Orthorhombic Sc7Co2S2 from first principles

The starting structure is a guess, made by putting other elements into another crystal's structure, and relaxing or resizing it with learned potentials.

The geometry is from r2SCAN (our DFT code, 500 eV cutoff) under symmetry constraints. Single-point runs followed with the hybrid HSE06 (our DFT code). Values from PBEsol (our DFT code) and the machine-learned potential PET-OMat-S follow a separate relaxation.

Computing times, on virtual CPUs of a shared Intel Xeon server
Method | k-points | One run
r2SCAN (our DFT code) | 9×9×9 | 2.7 min on 4 CPUs
r2SCAN (VASP) | 9×9×9 | not given
PBEsol (our DFT code) | 9×9×9 | 93 s on 4 CPUs
r2SCAN+rVV10 (our DFT code) | 9×9×9 | 2.3 min on 4 CPUs
HSE06 (our DFT code) | 9×9×9 | 3.9 min on 16 CPUs
HSE12s (our DFT code) | 9×9×9 | 4.6 min on 16 CPUs
PET-OMat-S | n/a | under 1 s on 1 CPU
PBEsol+DMFT (w2dynamics) | 10×10×10 | not given
One run is the wall time to compute the 11-atom cell from scratch, at fixed geometry with those k-points, plus any analysis of its bands, orbitals and charges, which differs between methods. DMFT's k-points and times are for primitive cells, which can have fewer atoms, and one run covers its bands and all the iterations of its loop.

The properties listed below are for a state with no moment on Co. The formation energy's elemental references include the S8 molecule. HSE06 tends to make a metal's bands too wide and its moments too large, so a GGA is often nearer to measurement. The density of states is a broadened average over interpolated bands, and can be 20% or more from the value at the Fermi level itself.

The crystal is orthorhombic (Imm2). Its primitive cell in extended XYZ format, in Å:
11
Lattice="3.524 0 0 -1.762 6.8194 4.2165 1.762 -6.8194 4.2165" pbc="T T T"
S 0 0 2.924
S 1.762 0 6.345
Sc 0 0 0.016
Sc 3.524 -1.661 5.017
Sc 0 1.661 5.017
Sc 3.524 -4.303 3.208
Sc 0 4.303 3.208
Sc 1.762 1.856 2.101
Sc 1.762 -1.856 2.101
Co 1.762 3.584 4.847
Co 1.762 -3.584 4.847

Property | r2SCAN | HSE06 | PBEsol | PET-OMat-S
Formation energy (eV/atom) | −0.902 | n/a | −0.904 | −0.836
Volume per atom (Å³) | 18.42 | n/a | 17.76 | 18.57
Bulk modulus (GPa) | n/a | n/a | n/a | 82
Density of states within 0.4 eV of E_F (states/eV per atom) | 0.73 | 0.46 | 0.83 | n/a
Highest phonon at Γ (cm⁻¹) | n/a | n/a | 290 | 284

It has no band gap in r2SCAN, and the states at the Fermi level are mainly Sc d. It has none in HSE06 or HSE12s either. Dynamical mean-field theory (PBEsol+DMFT in w2dynamics; U = 7.3 eV and J = 0.88 eV on Co d; a static U of 3 eV on S p) describes the paramagnet at 600 K. Such results depend on U and J, and some true Mott insulators stay metals. The paramagnet is a Fermi liquid. It has a mass enhancement of 1.1 and no large unscreened d moment.

At 0 K, PBEsol finds no imaginary vibration at the zone centre.